Relaxed structures: Im-3m Mo(111) on P-3m1 Ge2Sb2Te5(0001)

1 cell of Mo(111) on 1 of Ge2Sb2Te5(0001), with [1-10] along [11-20]; the film is strained by −4.7% and −4.7% in the plane and +4.7% along its normal. The learned potential PET-MAD placed the film on the substrate, for up to three pairs of terminations. DFT then relaxed up to 6 Å on each side of the interface, with the rest of the substrate held and the rest of the film rigid, and the same atoms of each slab alone.

The interface (Ge4Mo13Sb4Te10), relaxed in r2SCAN+rVV10:
31
Lattice="4.2433 0 0 -2.1216 3.6748 0 0 0 60.48" pbc="T T F"
Te 2.125 1.227 7.851
Sb 0.006 0.004 9.557
Te 0.002 2.452 11.573
Ge 2.122 1.225 13.233
Te 0 0 14.952
Ge 0 2.45 16.67
Te 2.122 1.225 18.33
Sb 0 0 20.359
Te 0 2.45 22.062
Te 2.122 1.225 25.172
Sb 0 0 26.875
Te 0 2.45 28.904
Ge 2.122 1.225 30.563
Te 0 0 32.282
Ge 0 2.45 34.001
Te 2.117 1.226 35.707
Sb -2.079 3.648 37.641
Te 0.059 2.415 39.688
Mo -2.07 3.644 41.498
Mo 0.035 2.429 42.414
Mo 2.166 1.199 43.356
Mo -2.1 3.661 44.244
Mo 0.037 2.428 45.263
Mo 2.15 1.208 46.19
Mo -2.097 3.66 47.168
Mo 0.026 2.433 48.155
Mo 2.148 1.209 49.082
Mo -2.094 3.658 50.044
Mo 0.03 2.433 51.042
Mo 2.152 1.209 51.894
Mo -2.09 3.656 52.671

The strained slab of Im-3m Mo(111) alone (Mo13), relaxed in r2SCAN+rVV10:
13
Lattice="4.2433 0 0 -2.1216 3.6748 0 0 0 24" pbc="T T F"
Mo -2.106 3.662 6.506
Mo 0.014 2.438 7.284
Mo 2.148 1.207 8.104
Mo -2.107 3.663 9.114
Mo 0.02 2.435 10.049
Mo 2.143 1.209 11.042
Mo -2.108 3.664 11.995
Mo 0.014 2.438 12.982
Mo 2.136 1.213 13.909
Mo -2.106 3.662 14.87
Mo 0.018 2.437 15.868
Mo 2.14 1.214 16.721
Mo -2.102 3.661 17.497
